Relaxed crystal structures

ZrNi3P2 (C2/m), relaxed in r2SCAN:
{"group": "C2/m", "cell": {"a": 14.588, "b": 3.599, "c": 8.933, "beta": 105.94}, "sites": [["Zr", "2a", 0, 0, 0], ["Zr", "4i", 0.1523, 0, 0.6993], ["Ni", "2d", 0, 0.5, 0.5], ["Ni", "4i", 0.0411, 0, 0.3363], ["Ni", "4i", 0.2175, 0, 0.393], ["Ni", "4i", 0.3224, 0, 0.0321], ["Ni", "4i", 0.3725, 0, 0.7907], ["P", "4i", 0.1983, 0, 0.1343], ["P", "4i", 0.3601, 0, 0.5409], ["P", "4i", 0.4645, 0, 0.2093]]}
